Relaxed point defects in SiS2 (Pn-3m)

Each is one defect in a periodic cell, named by the atoms that it adds and removes. Nearby atoms may have rearranged, and its site needn't be the most stable one. Unless it was free, the lattice is the bulk crystal's, which may come from another functional.

B in place of one Si atom (BS48Si23, atomic moments summing to 0.7 μB), loosely relaxed in r2SCAN:
72
Lattice="14.9924 0 0 0 14.9924 0 0 0 14.9924" pbc="T T T"
Si 7.486 2.367 0.012
Si 7.491 5.12 0.003
Si 2.362 7.495 0.003
Si 5.115 7.494 0
Si 9.867 7.498 -0.001
Si 12.619 7.495 0.001
Si 7.489 9.873 0.002
Si 7.481 12.625 0.007
S 6.333 3.749 1.162
S 13.755 6.174 1.243
S 3.739 6.336 1.154
S 11.244 8.654 1.153
S 1.223 8.813 1.247
S 8.642 11.25 1.158
S 6.154 13.759 1.245
S 8.797 1.222 1.258
S 8.73 6.26 1.322
S 6.253 8.731 1.323
Si 7.464 0 2.401
Si 14.984 7.493 2.394
S 6.316 1.18 3.766
S 1.155 6.345 3.769
S 13.817 8.632 3.777
S 8.585 13.825 3.796
Si 7.443 0.018 5.162
Si 14.99 7.492 5.151
S 13.754 1.234 6.06
S 1.39 13.783 6.167
S 8.739 1.312 6.279
S 1.219 3.761 6.302
S 13.686 6.225 6.293
S 1.313 8.752 6.271
S 6.142 13.733 6.282
S 13.875 11.331 6.381
S 11.283 13.797 6.405
S 3.545 1.124 6.506
Si 0.056 2.323 7.354
Si 0.155 12.679 7.448
B 2.392 14.824 7.407
Si 12.66 0.044 7.461
Si 0.041 5.089 7.501
Si 0.017 9.919 7.515
Si 9.887 14.99 7.512
Si 5.005 0.008 7.594
S 1.418 1.097 8.538
S 11.278 1.181 8.628
S 13.95 3.633 8.639
S 3.579 13.839 8.594
S 1.334 6.253 8.738
S 13.678 8.759 8.722
S 1.206 11.262 8.665
S 8.719 13.684 8.73
S 6.212 1.333 8.761
S 13.961 13.943 8.783
Si 7.469 0.013 9.869
Si -0.001 7.506 9.855
S 8.638 1.158 11.242
S 13.827 6.351 11.223
S 1.157 8.652 11.236
S 6.324 13.837 11.241
Si 7.48 0.001 12.616
Si 14.988 7.495 12.607
S 6.255 6.257 13.671
S 8.727 8.736 13.672
S 6.164 1.236 13.761
S 8.648 3.738 13.849
S 1.226 6.174 13.752
S 11.243 6.34 13.837
S 3.737 8.652 13.841
S 13.756 8.814 13.751
S 6.33 11.247 13.841
S 8.801 13.762 13.759

B in place of one Si atom (BS96Si47, charge -1), relaxed in r2SCAN:
144
Lattice="14.9924 14.9924 0 14.9924 0 -14.9924 0 14.9924 -14.9924" pbc="T T T"
S 13.777 16.23 -23.814
S 13.947 11.323 -23.673
S 16.358 13.874 -23.711
S 16.196 18.723 -23.674
S 11.26 13.837 -23.644
S 18.574 16.069 -23.613
Si 15.038 9.949 -22.489
Si 15.121 12.714 -22.501
Si 9.909 14.992 -22.489
Si 12.671 14.992 -22.49
B 17.378 14.995 -22.49
Si 19.957 14.994 -22.488
Si 15.118 17.273 -22.481
Si 15.035 20.037 -22.492
S 18.572 13.921 -21.364
S 13.694 8.774 -21.279
S 16.2 11.264 -21.309
S 8.74 13.672 -21.258
S 11.262 16.147 -21.334
S 16.356 16.115 -21.27
S 21.204 16.315 -21.287
S 13.942 18.663 -21.309
S 16.339 21.24 -21.265
S 13.779 13.755 -21.167
Si 22.422 15.016 -20.157
Si 14.99 7.538 -20.133
Si 7.512 14.986 -20.117
Si 15.014 22.455 -20.134
S 13.833 6.37 -18.759
S 21.298 13.843 -18.754
S 23.605 16.157 -18.769
S 16.156 23.627 -18.751
S 16.153 8.674 -18.74
S 6.346 13.837 -18.741
S 8.658 16.147 -18.736
S 13.848 21.313 -18.749
Si 14.997 7.508 -17.382
Si 7.498 14.994 -17.364
Si 22.465 14.994 -17.404
Si 14.996 22.477 -17.381
S 8.736 8.735 -16.31
S 23.797 13.766 -16.251
S 21.256 21.254 -16.315
S 16.229 6.181 -16.238
S 11.252 6.343 -16.151
S 13.763 8.823 -16.228
S 21.333 11.243 -16.158
S 8.815 13.76 -16.218
S 6.177 16.228 -16.221
S 21.153 16.227 -16.235
S 23.644 18.737 -16.157
S 16.229 21.163 -16.226
S 13.761 23.802 -16.238
S 18.743 8.653 -16.148
S 6.342 11.25 -16.14
S 8.657 18.732 -16.135
S 11.246 21.33 -16.146
S 18.741 23.644 -16.149
Si 9.878 7.497 -14.993
Si 12.63 7.497 -14.994
Si 17.365 7.497 -14.993
Si 20.117 7.496 -14.993
Si 7.5 9.876 -14.988
Si 22.491 9.877 -14.998
Si 7.49 12.629 -14.975
Si 22.491 12.627 -15.01
Si 7.498 17.358 -14.974
Si 22.483 17.356 -15.009
Si 7.499 20.108 -14.986
Si 22.492 20.109 -14.998
Si 9.873 22.488 -14.993
Si 12.624 22.488 -14.993
Si 17.363 22.489 -14.993
Si 20.116 22.489 -14.993
S 13.763 6.171 -13.76
S 18.742 6.34 -13.839
S 11.253 8.651 -13.836
S 8.651 11.248 -13.828
S 23.649 11.253 -13.849
S 21.169 13.757 -13.764
S 23.807 16.225 -13.767
S 6.34 18.742 -13.827
S 21.335 18.736 -13.844
S 18.741 21.334 -13.837
S 11.247 23.647 -13.839
S 16.229 23.814 -13.76
S 8.737 6.258 -13.676
S 6.264 8.731 -13.671
S 21.258 8.735 -13.674
S 16.229 8.813 -13.75
S 6.161 13.758 -13.75
S 8.805 16.219 -13.733
S 13.761 21.175 -13.748
S 8.735 21.254 -13.668
Si 14.997 7.486 -12.605
Si 7.473 14.991 -12.581
Si 22.49 14.991 -12.621
Si 14.996 22.5 -12.605
S 16.152 6.32 -11.246
S 13.833 8.625 -11.229
S 8.612 13.828 -11.215
S 23.65 13.838 -11.249
S 6.305 16.142 -11.23
S 21.338 16.148 -11.244
S 16.157 21.35 -11.235
S 13.849 23.664 -11.237
Si 14.988 7.457 -9.854
Si 22.504 14.998 -9.868
Si 15.015 22.523 -9.852
Si 7.43 14.97 -9.827
S 16.228 13.754 -8.817
S 13.755 16.23 -8.814
S 8.74 1.32 -8.727
S 13.691 6.222 -8.709
S 1.349 8.745 -8.722
S 16.314 8.717 -8.735
S 13.838 11.236 -8.653
S 6.21 13.672 -8.697
S 21.257 13.675 -8.735
S 11.237 13.837 -8.651
S 18.742 16.149 -8.652
S 8.713 16.306 -8.734
S 13.685 21.271 -8.729
S 16.152 18.746 -8.65
Si 14.998 9.857 -7.499
Si 14.989 12.612 -7.496
Si 9.845 14.993 -7.496
Si 12.604 14.993 -7.496
Si 17.366 14.993 -7.497
Si 20.12 14.993 -7.497
Si 14.989 17.374 -7.497
Si 14.999 20.129 -7.494
S 6.265 1.318 -6.257
S 1.322 6.277 -6.259
S 13.684 8.715 -6.264
S 16.151 11.24 -6.344
S 8.713 13.68 -6.258
S 18.742 13.837 -6.341
S 11.237 16.149 -6.341
S 13.839 18.75 -6.34
S 13.755 13.755 -6.178
S 16.228 16.232 -6.176
S 6.266 6.257 -1.319
S 8.735 8.731 -1.325

B in place of one Si atom (BS96Si47, charge +1), relaxed in r2SCAN:
144
Lattice="14.9924 14.9924 0 14.9924 0 -14.9924 0 14.9924 -14.9924" pbc="T T T"
S 15.21 14.536 -24.015
S 11.276 14.239 -23.79
S 13.633 11.494 -23.623
S 14.163 16.245 -23.533
S 16.516 18.964 -23.309
Si 9.767 15.384 -22.736
S 19.221 16.978 -22.633
Si 15.025 10.278 -22.518
Si 14.623 13.012 -22.527
Si 12.456 15.255 -22.379
Si 15.099 20.311 -22.351
Si 15.462 17.575 -22.14
Si 20.589 15.441 -21.999
S 16.205 11.898 -21.681
S 11.118 16.654 -21.588
S 8.757 13.992 -21.492
B 18.224 16.001 -21.478
S 13.977 18.792 -21.272
S 13.755 9.287 -21.133
S 13.497 14.031 -21.019
S 16.213 21.553 -21.047
S 16.5 16.234 -20.892
S 22.189 16.359 -20.947
S 19.088 14.594 -20.724
Si 23.395 14.683 -20.353
Si 7.396 15.178 -20.302
Si 14.744 22.786 -20.04
Si 14.896 7.98 -19.874
S 22.301 13.195 -19.28
S 6.284 13.9 -19.004
S 13.515 6.776 -18.783
S 8.472 16.301 -18.846
S 24.628 15.395 -18.748
S 13.57 21.594 -18.721
S 15.79 23.984 -18.62
S 15.762 9.082 -18.261
Si 23.117 14.342 -17.656
Si 7.418 14.968 -17.531
Si 14.752 22.668 -17.283
Si 14.619 7.64 -17.163
S 21.512 15.602 -17.003
S 23.362 18.627 -16.882
S 21.008 21.234 -16.69
S 6.679 10.889 -16.614
S 8.821 13.694 -16.532
S 8.971 8.206 -16.417
S 15.88 6.122 -16.332
S 18.691 8.265 -16.317
S 16.08 21.302 -16.309
S 6.11 16.042 -16.227
S 18.657 23.729 -16.19
S 21.278 11.001 -16.083
S 24.067 13.175 -16.141
S 13.529 23.823 -15.973
S 8.701 18.442 -15.933
S 11.252 21.123 -15.856
S 11.325 5.718 -15.817
S 13.322 8.642 -15.789
Si 22.416 17.073 -15.749
Si 22.14 19.801 -15.577
Si 7.646 12.33 -15.358
Si 7.736 9.561 -15.309
Si 20.066 22.458 -15.204
Si 19.99 7.138 -15.05
Si 17.231 7.26 -15.124
Si 22.486 12.348 -14.951
Si 17.305 22.537 -15.046
Si 9.745 6.868 -14.928
Si 7.448 17.062 -14.89
Si 22.328 9.593 -14.849
S 20.9 18.237 -14.792
Si 7.47 19.819 -14.849
Si 9.808 22.254 -14.746
Si 12.566 22.369 -14.723
Si 12.47 7.063 -14.62
S 8.923 11.012 -14.264
S 23.826 16.279 -14.335
S 6.186 13.22 -14.052
S 18.521 5.97 -14.012
S 21.239 13.781 -13.961
S 23.29 20.615 -13.963
S 18.715 21.309 -14.002
S 6.397 8.591 -13.945
S 16.255 8.692 -13.858
S 21.007 8.408 -13.654
S 8.674 15.796 -13.675
S 6.304 18.434 -13.715
S 16.249 23.838 -13.71
S 23.35 10.965 -13.567
S 8.626 20.995 -13.487
S 13.869 21.136 -13.549
S 11.133 23.396 -13.517
S 13.877 5.969 -13.429
S 10.888 7.899 -13.442
Si 22.595 15.135 -13.015
Si 7.268 14.496 -12.72
Si 15.09 7.486 -12.53
Si 15.066 22.548 -12.479
S 21.45 16.376 -11.688
S 23.824 14.144 -11.562
S 5.896 15.599 -11.499
S 13.895 8.714 -11.241
S 8.285 13.432 -11.151
S 16.364 6.585 -11.055
S 13.867 23.714 -11.137
S 16.278 21.52 -11.044
Si 22.547 15.252 -10.257
Si 7.221 14.87 -9.983
Si 15.063 7.688 -9.78
Si 15.082 22.685 -9.716
S 11.588 14.698 -9.509
S 8.492 16.446 -9.286
S 8.683 1.651 -9.053
S 21.361 13.895 -9.114
S 16.079 13.909 -9.013
S 18.702 16.224 -8.979
S 14.2 16.946 -8.976
S 13.788 6.297 -8.702
S 1.361 9.105 -8.691
S 13.599 11.476 -8.707
S 16.203 9.04 -8.584
S 6.071 13.934 -8.43
S 13.881 21.481 -8.422
Si 10.042 15.427 -8.208
S 16.661 19.25 -8.203
Si 12.76 15.686 -8.021
Si 17.382 15.06 -7.76
Si 20.13 15.109 -7.845
Si 14.743 12.948 -7.645
Si 14.759 10.178 -7.474
Si 15.377 17.745 -7.379
S 11.194 16.823 -7.078
Si 15.286 20.487 -7.135
S 9.42 13.767 -6.995
S 18.818 13.807 -6.783
S 13.515 14.313 -6.552
S 6.168 1.455 -6.511
S 13.452 8.945 -6.304
S 15.775 11.641 -6.292
S 16.454 16.275 -6.26
S 14.233 18.969 -6.051
S 1.404 6.82 -5.867
S 6.272 5.914 -1.261
S 8.694 8.496 -1.102
